Relaxed crystal structures

LiIrPbH6 (F-43m), relaxed in r2SCAN:
{"group": "F-43m", "cell": {"a": 7.306}, "sites": [["Li", "4a", 0, 0, 0], ["Ir", "4c", 0.25, 0.25, 0.25], ["Pb", "4b", 0.5, 0.5, 0.5], ["H", "24g", 0.0212, 0.25, 0.25]]}

LiYFeH6 (F-43m), relaxed in r2SCAN:
{"group": "F-43m", "cell": {"a": 6.623}, "sites": [["Li", "4a", 0, 0, 0], ["Fe", "4c", 0.25, 0.25, 0.25], ["Y", "4b", 0.5, 0.5, 0.5], ["H", "24g", 0.0127, 0.25, 0.25]]}

Li3AlH6 (R-3), relaxed in r2SCAN:
{"group": "R-3", "cell": {"a": 7.984, "c": 9.407}, "sites": [["Li", "18f", 0.9568, 0.2254, 0.2921], ["Al", "3a", 0, 0, 0], ["Al", "3b", 0, 0, 0.5], ["H", "18f", 0.8318, 0.805, 0.0997], ["H", "18f", 0.1602, 0.1827, 0.3882]]}

LiFeAlH6 (F-43m), relaxed in r2SCAN:
{"group": "F-43m", "cell": {"a": 6.022}, "sites": [["Li", "4a", 0, 0, 0], ["Fe", "4c", 0.25, 0.25, 0.25], ["Al", "4b", 0.5, 0.5, 0.5], ["H", "24g", -0.0031, 0.25, 0.25]]}

LiTiMnH6 (F-43m), relaxed in r2SCAN:
{"group": "F-43m", "cell": {"a": 6.076}, "sites": [["Li", "4a", 0, 0, 0], ["Mn", "4c", 0.25, 0.25, 0.25], ["Ti", "4b", 0.5, 0.5, 0.5], ["H", "24g", -0.0111, 0.25, 0.25]]}

LiVCrH6 (F-43m), relaxed in r2SCAN:
{"group": "F-43m", "cell": {"a": 5.991}, "sites": [["Li", "4a", 0, 0, 0], ["Cr", "4c", 0.25, 0.25, 0.25], ["V", "4b", 0.5, 0.5, 0.5], ["H", "24g", -0.0222, 0.25, 0.25]]}

LiFeAlH6 (P6322), relaxed in r2SCAN:
{"group": "P6_322", "cell": {"a": 4.228, "c": 8.827}, "sites": [["Li", "2a", 0, 0, 0], ["Fe", "2c", "1/3", "2/3", 0.25], ["Al", "2d", "1/3", "2/3", 0.75], ["H", "12i", 0.0426, 0.3792, 0.1383]]}

LiTiMnH6 (P63mc), no spin, relaxed in r2SCAN:
{"group": "P6_3mc", "cell": {"a": 4.274, "c": 7.148}, "sites": [["Li", "2a", 0, 0, 0], ["Ti", "2b", "1/3", "2/3", 0.2415], ["Mn", "2b", "1/3", "2/3", 0.6138], ["H", "6c", 0.157, 0.843, 0.7425], ["H", "6c", 0.4918, 0.5082, 0.9857]]}

LiBH4 (Ama2), relaxed in r2SCAN:
{"group": "Ama2", "cell": {"a": 6.274, "b": 5.653, "c": 5.642}, "sites": [["Li", "4a", 0, 0, 0], ["B", "4b", 0.25, 0.2642, 0.2611], ["H", "8c", 0.4079, 0.1847, 0.3587], ["H", "4b", 0.25, 0.4794, 0.2601], ["H", "4b", 0.25, 0.2125, 0.0522]]}

LiCoBeH6 (F-43m), relaxed in r2SCAN:
{"group": "F-43m", "cell": {"a": 5.901}, "sites": [["Li", "4a", 0, 0, 0], ["Co", "4c", 0.25, 0.25, 0.25], ["Be", "4b", 0.5, 0.5, 0.5], ["H", "24g", -0.0018, 0.25, 0.25]]}

LiTiFeH6 (F-43m), relaxed in r2SCAN:
{"group": "F-43m", "cell": {"a": 6.136}, "sites": [["Li", "4a", 0, 0, 0], ["Fe", "4c", 0.25, 0.25, 0.25], ["Ti", "4b", 0.5, 0.5, 0.5], ["H", "24g", -0.0032, 0.25, 0.25]]}

LiTiMnH6 (F-43m), relaxed in PBEsol:
{"group": "F-43m", "cell": {"a": 6.027}, "sites": [["Li", "4a", 0, 0, 0], ["Mn", "4c", 0.25, 0.25, 0.25], ["Ti", "4b", 0.5, 0.5, 0.5], ["H", "24g", -0.0146, 0.25, 0.25]]}
